Relaxed structures from a DFT study of Si2Cl6 adsorbed on Si-terminated NbSi2(10-12) precovered with 3.9 CH3O per nm²

They can include metastable forms and reference structures, such as a clean host or a free molecule. Learned potentials proposed many of the starting structures, and made any amorphous part.

A slab (C6Cl6H18Nb27O6Si62), relaxed in rev-vdW-DF2 with the first 45 atoms held:
125
Lattice="14.3393 0 0 -4.658 10.7008 0 0 0 27.5" pbc="T T F"
Si 10.837 1.617 6
Si 6.56 2.243 6.037
Si -0.275 5.184 6
Si 9.787 5.81 6.037
Si 2.952 8.751 6
Si -1.325 9.377 6.037
Si 13.782 0.504 6.487
Si 2.67 4.071 6.487
Si 5.897 7.638 6.487
Nb 8.364 0.541 6.881
Si 4.105 1.081 6.863
Nb 11.592 4.108 6.881
Si 7.332 4.648 6.863
Nb 0.479 7.674 6.881
Si 10.559 8.215 6.863
Nb 0.284 2.986 7.313
Nb 3.511 6.553 7.313
Nb 6.738 10.12 7.313
Nb 1.702 0.082 7.744
Nb 4.929 3.648 7.744
Nb 8.156 7.215 7.744
Si 9.119 3.031 7.763
Si -1.993 6.598 7.763
Si 1.234 10.165 7.763
Si 12.238 1.901 8.138
Si 1.126 5.468 8.138
Si 4.353 9.035 8.138
Si 6.803 2.023 8.588
Si 2.526 2.649 8.626
Si 10.03 5.59 8.588
Si 5.753 6.216 8.626
Si -1.082 9.157 8.588
Si 8.981 9.783 8.626
Si 9.748 0.911 9.076
Si -1.364 4.478 9.076
Si 1.863 8.045 9.076
Nb 4.331 0.947 9.47
Si 0.071 1.487 9.451
Nb 7.558 4.514 9.47
Si 3.298 5.054 9.451
Nb 10.785 8.081 9.47
Si 6.525 8.621 9.451
Nb 10.589 3.393 9.901
Nb -0.523 6.96 9.901
Nb 2.704 10.526 9.901
Si 5.088 3.428 10.311
Nb 0.903 4.038 10.316
Si 8.348 7.021 10.336
Nb 4.118 7.639 10.298
Si -2.812 10.573 10.334
Nb 12.012 0.532 10.359
Si 8.162 2.313 10.675
Si 11.427 5.834 10.716
Si 0.347 9.416 10.711
Si 2.754 2.416 11.206
Si 12.851 3.127 11.206
Si 5.939 5.98 11.189
Si 1.709 6.633 11.169
Si 9.226 9.584 11.162
Si 4.98 10.215 11.161
Si 5.717 1.338 11.713
Si -2.151 8.486 11.667
Si 8.93 4.905 11.77
Nb 0.325 1.373 12.018
Si 10.274 1.83 11.995
Nb 3.545 4.972 11.986
Nb 6.738 8.521 12.046
Si -0.695 5.441 12.219
Si 2.624 9.01 12.175
Nb 6.589 3.763 12.409
Nb 3.35 0.213 12.463
Nb 9.703 7.403 12.558
Nb 7.971 0.838 12.839
Si 1.268 4.231 12.901
Nb 11.181 4.392 12.873
Si 4.428 7.435 12.897
Nb 0.104 7.994 12.903
Si 12.304 1.579 13.052
Si 4.249 2.793 13.133
Si 7.337 6.295 13.135
Si -3.617 9.841 13.218
Si -2.282 6.842 13.432
Si 8.95 3.124 13.538
Si 1.006 10.294 13.456
Si 2.17 6.548 13.595
O 0.848 2.788 13.732
Si 8.273 9.974 13.72
Si 5.08 9.849 13.764
O 3.515 1.722 14.279
O 6.844 5.107 14.266
O 6.606 0.387 14.669
Cl 9.438 6.793 15.133
C 0.704 2.614 15.151
H 1.091 1.619 15.41
H -0.358 2.686 15.418
O 5.2 9.594 15.415
O 8.283 9.892 15.383
Cl 11.666 3.946 15.62
C 6.355 5.053 15.61
H 5.267 5.229 15.613
C 3.855 1.621 15.674
H 1.27 3.397 15.679
Si -2.305 7.501 15.667
Cl -0.141 7.929 15.735
H 4.946 1.636 15.803
H 6.634 8.131 15.829
H 2.644 9.468 15.814
H 4.917 7.58 15.859
C 2.299 10.503 15.944
H 11.91 0.918 15.966
H 6.57 4.046 15.997
H 3.443 0.678 16.058
C 5.602 8.414 16.097
H 3.41 2.47 16.216
H 6.876 5.801 16.222
C 12.608 0.16 16.362
H 7.772 0.402 16.367
H 1.416 10.52 16.6
H 13.52 0.661 16.727
Cl -3.033 9.105 16.787
Si 11.91 5.555 17.003
H 5.553 8.611 17.179
H 7.472 10.348 17.21
Cl -0.694 5.057 18.023
Cl 10.353 5.393 18.339

A slab (C6Cl6H18Nb27O6Si62), relaxed in rev-vdW-DF2 with the first 45 atoms held:
125
Lattice="14.3393 0 0 -4.658 10.7008 0 0 0 27.5" pbc="T T F"
Si 10.837 1.617 6
Si 6.56 2.243 6.037
Si -0.275 5.184 6
Si 9.787 5.81 6.037
Si 2.952 8.751 6
Si -1.325 9.377 6.037
Si 13.782 0.504 6.487
Si 2.67 4.071 6.487
Si 5.897 7.638 6.487
Nb 8.364 0.541 6.881
Si 4.105 1.081 6.863
Nb 11.592 4.108 6.881
Si 7.332 4.648 6.863
Nb 0.479 7.674 6.881
Si 10.559 8.215 6.863
Nb 0.284 2.986 7.313
Nb 3.511 6.553 7.313
Nb 6.738 10.12 7.313
Nb 1.702 0.082 7.744
Nb 4.929 3.648 7.744
Nb 8.156 7.215 7.744
Si 9.119 3.031 7.763
Si -1.993 6.598 7.763
Si 1.234 10.165 7.763
Si 12.238 1.901 8.138
Si 1.126 5.468 8.138
Si 4.353 9.035 8.138
Si 6.803 2.023 8.588
Si 2.526 2.649 8.626
Si 10.03 5.59 8.588
Si 5.753 6.216 8.626
Si -1.082 9.157 8.588
Si 8.981 9.783 8.626
Si 9.748 0.911 9.076
Si -1.364 4.478 9.076
Si 1.863 8.045 9.076
Nb 4.331 0.947 9.47
Si 0.071 1.487 9.451
Nb 7.558 4.514 9.47
Si 3.298 5.054 9.451
Nb 10.785 8.081 9.47
Si 6.525 8.621 9.451
Nb 10.589 3.393 9.901
Nb -0.523 6.96 9.901
Nb 2.704 10.526 9.901
Si 5.088 3.435 10.313
Nb 0.899 4.071 10.305
Si 8.346 7.023 10.334
Nb 4.108 7.633 10.298
Si -2.803 10.546 10.325
Nb 12.002 0.52 10.379
Si 8.21 2.289 10.697
Si 11.448 5.856 10.72
Si 0.331 9.423 10.71
Si 12.87 3.079 11.113
Si 9.213 9.542 11.136
Si 2.706 2.429 11.233
Si 5.919 5.99 11.196
Si 1.717 6.639 11.167
Si 4.966 10.222 11.181
Si 5.71 1.345 11.714
Si 8.935 4.904 11.736
Si -2.135 8.444 11.733
Nb 0.308 1.361 12.03
Nb 3.512 4.952 11.985
Nb 6.745 8.528 12.017
Si 10.367 1.865 12.069
Si -0.651 5.395 12.245
Si 2.59 8.99 12.182
Nb 3.327 0.231 12.428
Nb 6.571 3.792 12.412
Nb 9.753 7.366 12.54
Nb 11.179 4.376 12.839
Nb 7.949 0.824 12.878
Si 1.141 3.784 12.929
Si 4.331 7.331 12.929
Nb 0.125 7.961 12.894
Si 4.222 2.772 13.139
Si 7.364 6.315 13.107
Si -3.697 9.843 13.176
Si 12.568 2.197 13.284
Si 8.862 3.127 13.473
Si -2.24 6.744 13.518
Si 8.155 10.198 13.498
Si 0.993 10.283 13.45
Si 4.944 9.672 13.552
Si 1.842 6.075 13.727
O 3.637 1.662 14.313
O 6.858 5.177 14.289
O 6.539 0.431 14.648
O 9.819 3.956 14.638
O 7.825 10.346 15.134
H 1.828 1.92 15.321
H 5.042 5.457 15.269
O 2.275 5.684 15.304
Cl 9.512 7.071 15.3
C 2.909 1.991 15.516
C 6.113 5.371 15.504
Cl -0.138 8.052 15.52
H -0.341 0.978 15.713
Si -2.543 7.574 15.684
H 3.15 3.018 15.827
H 10.119 2.311 15.9
C 10.092 3.412 15.946
H 3.34 7.39 15.894
C 6.801 0.088 16.019
H 6.471 6.278 16.013
C 13.084 0.498 16.103
H 6.286 4.491 16.141
H 2.72 9.853 16.075
H 3.199 1.269 16.291
H 11.067 3.786 16.276
C 2.732 6.569 16.321
H 12.37 1.286 16.394
Cl -2.951 9.502 16.429
H 7.389 0.908 16.456
H 9.306 3.747 16.639
H 1.19 10.67 16.553
H 1.887 7.002 16.875
H 3.359 5.991 17.017
H 8.688 10.597 16.985
Cl -0.87 4.708 17.103
Si -2.011 6.355 17.643
Cl 10.686 5.682 18.71
Cl -0.877 7.474 18.956

A slab (C6Cl6H18Nb27O6Si62), relaxed in rev-vdW-DF2 with the first 45 atoms held:
125
Lattice="14.3393 0 0 -4.658 10.7008 0 0 0 27.5" pbc="T T F"
Si 10.837 1.617 6
Si 6.56 2.243 6.037
Si -0.275 5.184 6
Si 9.787 5.81 6.037
Si 2.952 8.751 6
Si -1.325 9.377 6.037
Si 13.782 0.504 6.487
Si 2.67 4.071 6.487
Si 5.897 7.638 6.487
Nb 8.364 0.541 6.881
Si 4.105 1.081 6.863
Nb 11.592 4.108 6.881
Si 7.332 4.648 6.863
Nb 0.479 7.674 6.881
Si 10.559 8.215 6.863
Nb 0.284 2.986 7.313
Nb 3.511 6.553 7.313
Nb 6.738 10.12 7.313
Nb 1.702 0.082 7.744
Nb 4.929 3.648 7.744
Nb 8.156 7.215 7.744
Si 9.119 3.031 7.763
Si -1.993 6.598 7.763
Si 1.234 10.165 7.763
Si 12.238 1.901 8.138
Si 1.126 5.468 8.138
Si 4.353 9.035 8.138
Si 6.803 2.023 8.588
Si 2.526 2.649 8.626
Si 10.03 5.59 8.588
Si 5.753 6.216 8.626
Si -1.082 9.157 8.588
Si 8.981 9.783 8.626
Si 9.748 0.911 9.076
Si -1.364 4.478 9.076
Si 1.863 8.045 9.076
Nb 4.331 0.947 9.47
Si 0.071 1.487 9.451
Nb 7.558 4.514 9.47
Si 3.298 5.054 9.451
Nb 10.785 8.081 9.47
Si 6.525 8.621 9.451
Nb 10.589 3.393 9.901
Nb -0.523 6.96 9.901
Nb 2.704 10.526 9.901
Nb 12.008 0.503 10.297
Si 5.092 3.436 10.307
Nb 0.897 4.076 10.303
Si 8.332 7.02 10.325
Nb 4.121 7.646 10.301
Si -2.796 10.566 10.317
Si 8.211 2.309 10.684
Si 11.446 5.852 10.726
Si 0.344 9.425 10.711
Si 4.953 10.209 11.149
Si 2.715 2.434 11.229
Si 12.831 3.066 11.152
Si 5.915 5.981 11.214
Si 1.726 6.655 11.158
Si 9.159 9.556 11.235
Si 5.714 1.346 11.721
Si 8.94 4.914 11.735
Si -2.122 8.491 11.692
Nb 0.307 1.383 12.002
Nb 3.509 4.952 12.001
Nb 6.723 8.52 12.012
Si 10.556 1.797 12.202
Si 2.611 8.992 12.193
Si -0.608 5.439 12.285
Nb 3.347 0.237 12.427
Nb 6.595 3.773 12.4
Nb 9.769 7.355 12.477
Nb 7.992 0.836 12.843
Si 12.332 0.262 12.917
Si 1.185 3.883 12.902
Nb 11.237 4.405 12.898
Si 4.401 7.436 12.912
Nb 0.142 7.977 12.905
Si 4.234 2.785 13.148
Si 7.392 6.316 13.113
Si -3.667 9.856 13.141
Si 8.97 3.112 13.389
Si -2.234 6.839 13.44
Si 1.014 10.301 13.464
Si -1.089 2.868 13.698
Si 2.043 6.312 13.73
Si 5.266 10.047 13.767
O 3.625 1.662 14.301
O 6.955 5.106 14.258
O 6.62 0.43 14.631
H 1.763 2.034 15.198
Cl 9.427 7.258 15.174
O -0.751 2.526 15.299
O 2.404 5.852 15.309
H 5.274 5.472 15.436
O 5.461 9.795 15.412
C 2.827 1.96 15.471
C 6.315 5.129 15.543
Si -2.489 7.603 15.627
Cl -0.201 7.95 15.596
Cl 10.851 4.202 15.696
H 7.478 9.287 15.664
H 13.523 0.51 15.808
H 6.324 7.936 15.794
H 3.158 2.917 15.904
H 6.329 4.1 15.931
H 3.704 7.396 15.881
C 6.929 0.024 15.981
H 11.969 1.391 16.008
C 6.475 9.003 16.023
H 2.832 9.78 15.978
C 13.066 1.473 16.1
H 2.971 1.139 16.184
H 6.881 5.786 16.219
C 2.929 6.726 16.303
H 7.555 0.812 16.42
H 1.333 10.614 16.545
H 2.134 7.342 16.75
Cl -2.927 9.289 16.796
Si 11.711 5.68 16.982
H 13.322 1.688 17.148
H 3.385 6.108 17.092
H 6.419 9.151 17.112
Cl -0.835 4.93 17.653
Cl 10.402 5.763 18.573

A slab (C6Cl6H18Nb27O6Si62), relaxed in rev-vdW-DF2 with the first 45 atoms held:
125
Lattice="14.3393 0 0 -4.658 10.7008 0 0 0 27.5" pbc="T T F"
Si 10.837 1.617 6
Si 6.56 2.243 6.037
Si -0.275 5.184 6
Si 9.787 5.81 6.037
Si 2.952 8.751 6
Si -1.325 9.377 6.037
Si 13.782 0.504 6.487
Si 2.67 4.071 6.487
Si 5.897 7.638 6.487
Nb 8.364 0.541 6.881
Si 4.105 1.081 6.863
Nb 11.592 4.108 6.881
Si 7.332 4.648 6.863
Nb 0.479 7.674 6.881
Si 10.559 8.215 6.863
Nb 0.284 2.986 7.313
Nb 3.511 6.553 7.313
Nb 6.738 10.12 7.313
Nb 1.702 0.082 7.744
Nb 4.929 3.648 7.744
Nb 8.156 7.215 7.744
Si 9.119 3.031 7.763
Si -1.993 6.598 7.763
Si 1.234 10.165 7.763
Si 12.238 1.901 8.138
Si 1.126 5.468 8.138
Si 4.353 9.035 8.138
Si 6.803 2.023 8.588
Si 2.526 2.649 8.626
Si 10.03 5.59 8.588
Si 5.753 6.216 8.626
Si -1.082 9.157 8.588
Si 8.981 9.783 8.626
Si 9.748 0.911 9.076
Si -1.364 4.478 9.076
Si 1.863 8.045 9.076
Nb 4.331 0.947 9.47
Si 0.071 1.487 9.451
Nb 7.558 4.514 9.47
Si 3.298 5.054 9.451
Nb 10.785 8.081 9.47
Si 6.525 8.621 9.451
Nb 10.589 3.393 9.901
Nb -0.523 6.96 9.901
Nb 2.704 10.526 9.901
Nb 12.008 0.503 10.296
Si 5.092 3.436 10.307
Nb 0.897 4.076 10.302
Si 8.332 7.021 10.325
Nb 4.121 7.646 10.301
Si -2.796 10.566 10.317
Si 8.21 2.309 10.684
Si 11.446 5.851 10.727
Si 0.344 9.425 10.711
Si 4.953 10.208 11.148
Si 2.716 2.434 11.228
Si 12.831 3.066 11.152
Si 5.914 5.982 11.214
Si 1.726 6.656 11.158
Si 9.16 9.555 11.234
Si 5.713 1.347 11.721
Si 8.94 4.914 11.736
Si -2.122 8.491 11.692
Nb 0.308 1.382 12.002
Nb 3.509 4.952 12.001
Nb 6.723 8.521 12.013
Si 10.555 1.798 12.202
Si 2.611 8.992 12.193
Si -0.608 5.439 12.285
Nb 3.347 0.237 12.427
Nb 6.595 3.774 12.401
Nb 9.77 7.355 12.477
Nb 7.992 0.836 12.842
Si 12.333 0.264 12.914
Si 1.185 3.882 12.902
Nb 11.238 4.404 12.899
Si 4.401 7.437 12.914
Nb 0.142 7.977 12.904
Si 4.234 2.785 13.149
Si 7.392 6.317 13.112
Si -3.668 9.855 13.141
Si 8.97 3.113 13.391
Si -2.234 6.839 13.44
Si 1.014 10.302 13.463
Si -1.09 2.864 13.698
Si 2.04 6.31 13.73
Si 5.273 10.057 13.769
O 3.624 1.662 14.302
O 6.953 5.111 14.258
O 6.62 0.43 14.632
H 1.76 2.023 15.199
Cl 9.429 7.25 15.174
O -0.75 2.514 15.297
O 2.397 5.845 15.308
H 5.259 5.486 15.413
O 5.472 9.832 15.415
C 2.824 1.96 15.471
C 6.3 5.152 15.537
H 7.46 9.177 15.539
Si -2.487 7.602 15.627
Cl -0.2 7.956 15.595
Cl 10.856 4.201 15.698
H 13.492 0.491 15.777
H 3.148 2.922 15.898
H 6.317 4.131 15.943
H 3.689 7.388 15.898
C 6.933 0.013 15.977
H 11.96 1.4 16.015
H 2.81 9.754 15.967
C 13.06 1.459 16.09
H 6.223 8 16.06
C 6.492 9.069 16.054
H 2.977 1.144 16.189
H 6.855 5.826 16.205
C 2.915 6.712 16.312
H 7.586 0.783 16.411
H 1.341 10.627 16.551
H 2.116 7.321 16.762
Cl -2.93 9.288 16.793
Si 11.722 5.678 16.981
H 13.338 1.653 17.137
H 3.371 6.089 17.097
H 6.588 9.421 17.092
Cl -0.819 4.927 17.639
Cl 10.423 5.757 18.581

A slab (C6Cl6H18Nb27O6Si62), relaxed in rev-vdW-DF2 with the first 45 atoms held:
125
Lattice="14.3393 0 0 -4.658 10.7008 0 0 0 27.5" pbc="T T F"
Si 10.837 1.617 6
Si 6.56 2.243 6.037
Si -0.275 5.184 6
Si 9.787 5.81 6.037
Si 2.952 8.751 6
Si -1.325 9.377 6.037
Si 13.782 0.504 6.487
Si 2.67 4.071 6.487
Si 5.897 7.638 6.487
Nb 8.364 0.541 6.881
Si 4.105 1.081 6.863
Nb 11.592 4.108 6.881
Si 7.332 4.648 6.863
Nb 0.479 7.674 6.881
Si 10.559 8.215 6.863
Nb 0.284 2.986 7.313
Nb 3.511 6.553 7.313
Nb 6.738 10.12 7.313
Nb 1.702 0.082 7.744
Nb 4.929 3.648 7.744
Nb 8.156 7.215 7.744
Si 9.119 3.031 7.763
Si -1.993 6.598 7.763
Si 1.234 10.165 7.763
Si 12.238 1.901 8.138
Si 1.126 5.468 8.138
Si 4.353 9.035 8.138
Si 6.803 2.023 8.588
Si 2.526 2.649 8.626
Si 10.03 5.59 8.588
Si 5.753 6.216 8.626
Si -1.082 9.157 8.588
Si 8.981 9.783 8.626
Si 9.748 0.911 9.076
Si -1.364 4.478 9.076
Si 1.863 8.045 9.076
Nb 4.331 0.947 9.47
Si 0.071 1.487 9.451
Nb 7.558 4.514 9.47
Si 3.298 5.054 9.451
Nb 10.785 8.081 9.47
Si 6.525 8.621 9.451
Nb 10.589 3.393 9.901
Nb -0.523 6.96 9.901
Nb 2.704 10.526 9.901
Nb 12.007 0.492 10.283
Si 5.09 3.42 10.307
Nb 0.896 4.076 10.336
Si 8.34 7.024 10.314
Nb 4.122 7.645 10.335
Si -2.812 10.563 10.327
Si 8.213 2.297 10.699
Si 11.441 5.883 10.719
Si 0.329 9.425 10.69
Si 12.853 3.069 11.145
Si 2.717 2.412 11.201
Si 5.925 5.953 11.157
Si 1.747 6.694 11.17
Si 4.971 10.265 11.152
Si 9.19 9.558 11.325
Si 5.724 1.339 11.709
Si 8.94 4.93 11.716
Si -2.188 8.491 11.708
Nb 0.282 1.342 12.04
Nb 3.502 4.94 12.014
Nb 6.733 8.518 11.995
Si 10.551 1.811 12.152
Si -0.671 5.419 12.211
Si 2.575 9.027 12.152
Nb 3.355 0.231 12.387
Nb 6.581 3.769 12.39
Nb 9.772 7.347 12.474
Si 12.305 0.187 12.911
Nb 7.963 0.865 12.939
Nb 11.211 4.436 12.865
Nb 0.079 7.989 12.861
Si 1.124 3.61 12.953
Si 4.442 7.172 12.962
Si 4.226 2.771 13.141
Si 7.373 6.289 13.079
Si 8.946 3.154 13.368
Si 1.514 5.84 13.417
Si 4.784 9.418 13.407
Si -3.478 9.786 13.386
Si -2.195 6.855 13.507
Si 0.925 10.301 13.476
Si 12.903 2.625 13.703
O 3.663 1.654 14.332
O 6.934 5.146 14.282
O 6.545 0.386 14.645
O 1.179 6.941 14.661
O 4.534 10.484 14.707
Cl 8.96 7.691 14.939
H 1.906 2.36 15.227
H 10.581 1.212 15.355
O 12.93 2.485 15.355
H 5.22 5.433 15.43
H 2.618 8.257 15.413
H -0.194 0.788 15.518
C 2.904 1.99 15.51
Cl 10.606 4.747 15.516
C 6.309 5.329 15.562
Si -2.99 8.693 15.592
C 10.15 0.256 15.684
H 6.021 2.1 15.699
C 1.994 7.415 15.753
H 6.295 10.216 15.811
C 6.313 1.057 15.893
H 6.726 6.222 16.049
H 2.805 1.083 16.119
C 13.617 1.523 16.146
H 3.438 2.771 16.075
H 2.638 6.597 16.109
H 6.533 4.441 16.171
Cl -0.949 9.237 16.176
H 5.522 0.536 16.449
H 7.254 1.036 16.46
Si 11.496 6.454 16.505
H 9.613 0.393 16.633
H 1.316 7.737 16.552
H 12.895 0.987 16.78
H 0.003 2.035 16.796
Cl -0.919 5.764 16.867
Cl -3.906 9.661 17.268
Cl 10.484 6.308 18.315

A slab (C6Cl6H18Nb27O6Si62), relaxed in rev-vdW-DF2 with the first 45 atoms held:
125
Lattice="14.3393 0 0 -4.658 10.7008 0 0 0 27.5" pbc="T T F"
Si 10.837 1.617 6
Si 6.56 2.243 6.037
Si -0.275 5.184 6
Si 9.787 5.81 6.037
Si 2.952 8.751 6
Si -1.325 9.377 6.037
Si 13.782 0.504 6.487
Si 2.67 4.071 6.487
Si 5.897 7.638 6.487
Nb 8.364 0.541 6.881
Si 4.105 1.081 6.863
Nb 11.592 4.108 6.881
Si 7.332 4.648 6.863
Nb 0.479 7.674 6.881
Si 10.559 8.215 6.863
Nb 0.284 2.986 7.313
Nb 3.511 6.553 7.313
Nb 6.738 10.12 7.313
Nb 1.702 0.082 7.744
Nb 4.929 3.648 7.744
Nb 8.156 7.215 7.744
Si 9.119 3.031 7.763
Si -1.993 6.598 7.763
Si 1.234 10.165 7.763
Si 12.238 1.901 8.138
Si 1.126 5.468 8.138
Si 4.353 9.035 8.138
Si 6.803 2.023 8.588
Si 2.526 2.649 8.626
Si 10.03 5.59 8.588
Si 5.753 6.216 8.626
Si -1.082 9.157 8.588
Si 8.981 9.783 8.626
Si 9.748 0.911 9.076
Si -1.364 4.478 9.076
Si 1.863 8.045 9.076
Nb 4.331 0.947 9.47
Si 0.071 1.487 9.451
Nb 7.558 4.514 9.47
Si 3.298 5.054 9.451
Nb 10.785 8.081 9.47
Si 6.525 8.621 9.451
Nb 10.589 3.393 9.901
Nb -0.523 6.96 9.901
Nb 2.704 10.526 9.901
Nb 12.002 0.497 10.303
Si 5.097 3.438 10.317
Nb 0.89 4.065 10.305
Si 8.324 7.005 10.316
Nb 4.117 7.631 10.306
Si -2.788 10.572 10.315
Si 8.222 2.294 10.704
Si 11.448 5.861 10.704
Si 0.338 9.428 10.701
Si 2.714 2.433 11.229
Si 12.831 3.073 11.169
Si 5.941 5.999 11.231
Si 1.719 6.639 11.165
Si 9.168 9.568 11.23
Si 4.945 10.206 11.17
Si 5.716 1.343 11.729
Si 8.942 4.909 11.732
Si -2.172 8.475 11.724
Nb 0.289 1.398 12.009
Nb 3.515 4.964 12.012
Nb 6.743 8.532 12.009
Si 10.45 1.865 12.145
Si -0.665 5.433 12.147
Si 2.567 8.998 12.145
Nb 3.355 0.231 12.416
Nb 6.58 3.799 12.422
Nb 9.803 7.368 12.421
Si 12.245 0.192 12.941
Nb 7.964 0.832 12.875
Si 1.134 3.757 12.945
Nb 11.19 4.399 12.876
Si 4.361 7.325 12.948
Nb 0.074 7.969 12.87
Si -3.661 9.914 13.149
Si 4.221 2.778 13.152
Si 7.447 6.347 13.152
Si 8.884 3.131 13.497
Si -2.235 6.702 13.493
Si 1.001 10.264 13.491
Si 12.794 2.504 13.561
Si 1.669 6.073 13.553
Si 4.91 9.64 13.565
O 3.649 1.599 14.293
O 6.874 5.179 14.3
O 10.096 8.756 14.305
O -1.334 7.626 14.646
O 6.567 0.451 14.67
O 9.8 4.014 14.674
H 1.81 1.905 15.223
H 5.069 5.595 15.262
H 8.307 9.251 15.263
C 2.874 1.79 15.482
C 6.122 5.374 15.502
C 9.348 8.98 15.505
C 6.869 0.029 16.004
H 10.628 2.587 15.967
H 3.227 2.687 16.014
C 10.126 3.568 15.997
C -1.071 7.302 16.012
H 2.78 9.786 15.997
H 3.009 0.901 16.119
H 6.18 4.444 16.087
H 6.554 6.207 16.081
H -0.439 6.403 16.078
H 9.361 8.045 16.086
H 9.818 9.789 16.088
H 10.806 4.309 16.441
H 7.481 0.815 16.472
H -2.022 7.129 16.541
H -0.54 8.153 16.465
H 9.202 3.499 16.595
H 1.273 10.599 16.569
Cl 0.034 3.651 16.82
Cl 2.703 6.746 16.991
Cl 4.119 4.093 18.459
Si 2.614 5.486 18.599
Si 0.541 4.386 18.66
Cl -0.89 5.729 19.268
Cl 0.647 2.854 20.021
Cl 2.852 6.545 20.339

A slab (C6H18Nb27O6Si60), relaxed in rev-vdW-DF2 with the first 45 atoms held:
117
Lattice="14.3393 0 0 -4.658 10.7008 0 0 0 27.5" pbc="T T F"
Si 10.837 1.617 6
Si 6.56 2.243 6.037
Si -0.275 5.184 6
Si 9.787 5.81 6.037
Si 2.952 8.751 6
Si -1.325 9.377 6.037
Si 13.782 0.504 6.487
Si 2.67 4.071 6.487
Si 5.897 7.638 6.487
Nb 8.364 0.541 6.881
Si 4.105 1.081 6.863
Nb 11.592 4.108 6.881
Si 7.332 4.648 6.863
Nb 0.479 7.674 6.881
Si 10.559 8.215 6.863
Nb 0.284 2.986 7.313
Nb 3.511 6.553 7.313
Nb 6.738 10.12 7.313
Nb 1.702 0.082 7.744
Nb 4.929 3.648 7.744
Nb 8.156 7.215 7.744
Si 9.119 3.031 7.763
Si -1.993 6.598 7.763
Si 1.234 10.165 7.763
Si 12.238 1.901 8.138
Si 1.126 5.468 8.138
Si 4.353 9.035 8.138
Si 6.803 2.023 8.588
Si 2.526 2.649 8.626
Si 10.03 5.59 8.588
Si 5.753 6.216 8.626
Si -1.082 9.157 8.588
Si 8.981 9.783 8.626
Si 9.748 0.911 9.076
Si -1.364 4.478 9.076
Si 1.863 8.045 9.076
Nb 4.331 0.947 9.47
Si 0.071 1.487 9.451
Nb 7.558 4.514 9.47
Si 3.298 5.054 9.451
Nb 10.785 8.081 9.47
Si 6.525 8.621 9.451
Nb 10.589 3.393 9.901
Nb -0.523 6.96 9.901
Nb 2.704 10.526 9.901
Si 5.085 3.431 10.329
Nb 0.895 4.069 10.308
Si 8.331 7.013 10.314
Nb 4.116 7.631 10.299
Si -2.796 10.558 10.329
Nb 12.004 0.521 10.38
Si 8.207 2.29 10.706
Si 11.444 5.873 10.714
Si 0.333 9.428 10.7
Si 12.866 3.09 11.133
Si 9.231 9.563 11.142
Si 2.706 2.421 11.24
Si 5.921 5.994 11.233
Si 1.718 6.63 11.181
Si 4.972 10.22 11.187
Si 5.699 1.323 11.743
Si 8.945 4.899 11.733
Si -2.164 8.455 11.688
Nb 0.305 1.355 12.036
Nb 3.499 4.958 12.006
Nb 6.765 8.525 12.023
Si 10.379 1.878 12.08
Si 2.567 8.998 12.148
Si -0.709 5.408 12.218
Nb 6.574 3.789 12.429
Nb 9.809 7.371 12.415
Nb 3.328 0.211 12.458
Nb 0.071 7.945 12.807
Nb 7.953 0.817 12.884
Si 1.112 3.801 12.93
Nb 11.185 4.414 12.861
Si 4.312 7.331 12.937
Si 7.434 6.319 13.124
Si 4.21 2.776 13.156
Si -3.671 9.78 13.228
Si 12.555 2.184 13.301
Si 8.864 3.126 13.492
Si 0.982 10.213 13.509
Si 8.204 10.188 13.497
Si -2.199 6.867 13.609
Si 4.943 9.648 13.553
Si 1.688 6.08 13.767
O 3.614 1.617 14.298
O 6.864 5.192 14.305
O 9.831 4.005 14.638
O 6.569 0.411 14.656
H 1.819 2.138 15.233
H 5.021 5.569 15.22
O 7.929 10.288 15.161
O 2.168 5.764 15.358
C 2.85 1.852 15.494
C 6.082 5.437 15.486
H 13.772 1.191 15.802
H 10.623 2.54 15.911
C 6.852 0.084 16.021
C 10.189 3.552 15.955
H 6.459 6.337 15.996
C 13.492 0.161 16.093
H 2.846 0.917 16.071
H 3.319 2.662 16.074
H 6.191 4.56 16.142
H 2.884 9.929 16.075
H 1.326 7.479 16.225
H 9.756 10.256 16.17
C 2.18 6.788 16.345
H 3.115 7.375 16.278
H 10.932 4.255 16.357
H 7.326 0.963 16.482
H 1.254 10.546 16.543
H 9.289 3.55 16.591
H 12.997 0.19 17.075
H 2.126 6.315 17.337
